Relaxed surfaces of LiAsCu (F-43m)

Miller indices refer to the conventional cell with roughly a = 5.6 Å. A slab's termination, or an adsorbate's site, needn't be the most stable one. Unless it was free, the lattice is the bulk crystal's, which may come from another functional.

A (331) slab (20 As, 20 Cu and 20 Li atoms), relaxed in PBEsol with the first 22 atoms held:
60
Lattice="7.9476 0 0 1.9869 8.6607 0 0 0 27.0327" pbc="T T F"
Li 3.974 0.912 11.26
Li 7.948 0.912 11.26
As 1.987 6.837 11.905
As 5.961 6.837 11.905
Cu 3.974 5.47 12.227
Cu 7.948 5.47 12.227
Li 1.987 4.102 12.549
Li 5.961 4.102 12.549
As 1.987 1.367 13.194
As 5.961 1.367 13.194
Cu 0 0 13.516
Cu 3.974 0 13.516
Li 3.974 7.293 13.839
Li 7.948 7.293 13.839
As 3.974 4.558 14.483
As 7.948 4.558 14.483
Cu 1.987 3.191 14.806
Cu 5.961 3.191 14.806
Li 3.974 1.823 15.128
Li 7.948 1.823 15.128
As 1.987 7.749 15.773
As 5.961 7.749 15.773
Li 3.98 7.381 7.323
Li 7.929 7.382 7.341
As 2.014 5.868 7.907
As 5.925 5.919 8.039
Li 1.732 3.296 8.533
Cu 3.965 4.726 8.485
Li 6.192 3.332 8.557
Cu 7.963 5.139 8.801
Cu 3.952 1.938 9.024
Cu 1.972 7.948 9.017
As 6.015 0.723 9.071
Cu 5.961 8.05 9.058
As 1.93 0.644 9.165
Li 3.979 6.723 10.063
Li 7.936 7.138 10.353
As 3.975 3.709 10.622
As 7.947 3.656 10.64
Cu 1.988 2.313 10.883
Cu 5.958 2.315 10.889
Li 1.614 5.222 16.203
Li 6.144 5.252 16.159
Cu 3.911 6.376 16.202
Cu 7.899 7.065 16.915
Li 1.887 0.229 17.016
As 5.987 2.411 17.124
As 2.507 2.644 17.123
Cu 4.305 0.737 17.524
Cu 7.338 0.577 17.564
Cu 2.173 6.985 18.212
Cu 6.3 4.337 18.389
Cu 2.358 4.576 18.408
As 4.427 5.755 18.458
Li 8.344 2.788 18.655
As 8.186 5.569 18.821
Li 4.237 2.945 19.016
As 5.076 8.1 19.203
As 0.827 0.248 19.508
Li 7.893 8.017 19.49

A (331) slab (10 As, 10 Cu and 10 Li atoms), relaxed in PBEsol with the first 12 atoms held:
30
Lattice="3.9738 0 0 1.9869 8.6607 0 0 0 26.3881" pbc="T T F"
As 3.974 3.647 10.938
Cu 1.987 2.279 11.26
Li 3.974 0.912 11.582
As 1.987 6.837 12.227
Cu 3.974 5.47 12.549
Li 1.987 4.102 12.872
As 1.987 1.367 13.516
Cu 0 0 13.839
Li 3.974 7.293 14.161
As 3.974 4.558 14.806
Cu 1.987 3.191 15.128
Li 3.974 1.823 15.45
As 3.973 2.628 7.214
Cu 1.986 1.599 7.584
Li 1.986 8.547 7.623
Cu 3.973 4.662 8.379
As 1.987 5.94 8.448
Li 1.986 3.422 9.151
As 1.987 0.454 9.636
Cu 1.986 7.737 9.966
Li 3.973 6.29 10.266
As 1.988 7.748 16.113
Cu 3.974 6.404 16.47
Li 1.987 5.074 16.581
Cu 3.974 0.948 17.569
As 1.987 2.239 17.597
Li 3.974 8.107 18.237
As 3.974 5.443 18.66
Cu 1.987 4.313 18.823
Li 3.974 2.847 19.206

A (210) slab (20 As, 20 Cu and 20 Li atoms), relaxed in PBEsol:
60
Lattice="5.6198 0 0 0 12.5663 0 0 0 26.7063" pbc="T T F"
Li 0.358 3.64 7.068
As 3.468 4.378 7.393
Li 2.71 6.828 7.812
Cu 3.98 2.168 7.866
Li 5.571 0.075 8.207
As 2.846 0.204 8.232
As 5.36 6.046 8.215
Cu 1.603 4.686 8.889
Li 5.591 8.899 9.1
Cu 3.854 10.866 9.055
As 0.036 2.548 9.546
As 2.803 8.814 9.541
Li 2.669 2.632 9.771
Cu 1.413 0.596 10.111
Cu 4.208 6.941 10.128
Cu 1.384 6.914 10.202
Li 5.549 4.912 10.745
As 5.532 11.309 10.737
As 2.875 5.021 10.934
Li 2.643 11.317 11.056
Cu 1.272 9.333 11.309
Cu 4.28 3.068 11.494
Li 0.063 1.178 12.06
As 2.78 1.252 12.106
As 5.529 7.543 12.127
Li 2.875 7.637 12.134
Cu 1.349 5.659 12.625
Cu 4.219 11.927 12.724
Li 0.02 10.047 13.317
As 2.783 10.03 13.327
Li 2.83 3.776 13.389
As 5.593 3.793 13.379
Cu 1.409 1.896 13.982
Cu 4.159 8.164 14.081
As 5.59 0.005 14.6
Li 2.873 0.079 14.646
Li 0.065 6.186 14.572
As 2.719 6.28 14.58
Cu 1.47 10.755 15.212
Cu 4.082 4.49 15.397
Li 5.453 2.506 15.651
As 0.065 8.802 15.772
As 2.722 2.513 15.969
Li 2.74 8.911 15.962
Cu 4.194 6.909 16.504
Cu 4.223 0.66 16.595
Cu 1.398 6.881 16.578
Li 5.479 11.191 16.935
As 5.613 5.009 17.166
As 2.846 11.275 17.16
Li 2.781 4.924 17.607
Cu 1.044 2.957 17.651
Cu 4.413 9.137 17.817
As 0.036 1.052 18.474
Li 2.761 1.182 18.499
As 2.55 7.777 18.491
Cu 1.17 11.655 18.841
Li 5.519 6.995 18.894
As 0.658 9.445 19.313
Li 3.168 10.183 19.638

A (311) slab (18 As, 18 Cu and 18 Li atoms), relaxed in PBEsol with the first 24 atoms held:
54
Lattice="6.8828 0 0 2.2943 7.6092 0 0 0 29.3899" pbc="T T F"
Li 1.147 1.729 11.73
Li 2.294 5.534 11.73
Cu 5.736 2.421 12.153
Cu 6.883 6.226 12.153
As 3.441 3.113 12.577
As 4.589 6.917 12.577
Li 4.589 0.692 13.424
Li 5.736 4.496 13.424
Cu 2.294 1.383 13.848
Cu 3.441 5.188 13.848
As 6.883 2.075 14.271
As 8.03 5.88 14.271
Li 2.294 3.459 15.119
Li 3.441 7.263 15.119
Cu 5.736 0.346 15.542
Cu 6.883 4.15 15.542
As 3.441 1.038 15.966
As 4.589 4.842 15.966
Li 5.736 2.421 16.813
Li 6.883 6.226 16.813
Cu 3.441 3.113 17.237
Cu 4.589 6.917 17.237
As 0 0 17.66
As 1.147 3.805 17.66
As 5.986 2.367 7.378
Li 1.875 3.226 7.601
Li 0.643 0.177 7.678
As 7.842 6.053 7.924
Cu 6.597 4.239 8.587
Cu 4.945 0.67 8.667
As 2.984 5.349 9.119
As 2.599 1.273 9.246
Cu 7.048 1.964 9.526
Li 4.608 3.049 9.743
Li 5.815 6.425 9.839
Cu 2.221 3.403 10.316
Cu 3.491 7.314 10.378
As 5.738 0.335 10.943
As 6.878 4.156 10.98
Li 2.149 1.436 18.282
Li 3.293 5.225 18.267
Cu 6.857 2.018 19.004
Cu 8.048 5.938 19.003
As 4.585 2.759 19.366
As 5.754 6.577 19.362
Li 6.753 4.192 20.06
Cu 3.211 1.084 20.346
Cu 4.354 4.942 20.336
Li 5.753 0.334 20.578
As 1.098 1.731 21.147
As 2.244 5.559 21.148
Li 3.463 3.115 21.721
Li 4.193 7.034 21.774
Cu 1.173 3.793 22.096

A (111) slab (5 As, 5 Cu and 5 Li atoms), relaxed in PBEsol with the first 5 atoms held:
15
Lattice="3.9738 0 0 -1.9869 3.4414 0 0 0 28.7407" pbc="T T F"
Li 0 2.294 11.937
As 0 0 13.559
Cu 0 2.294 14.37
Li 1.987 1.147 15.181
As 0 2.294 16.804
As 0 2.294 7.317
Cu 1.987 1.147 7.747
Li 0 0 8.718
As 1.987 1.147 10.283
Cu 0 0 11.14
Cu 1.987 1.147 17.649
Li 0 0 18.225
As 1.987 1.147 20.185
Cu 0 0 20.612
Li 0 2.294 21.526
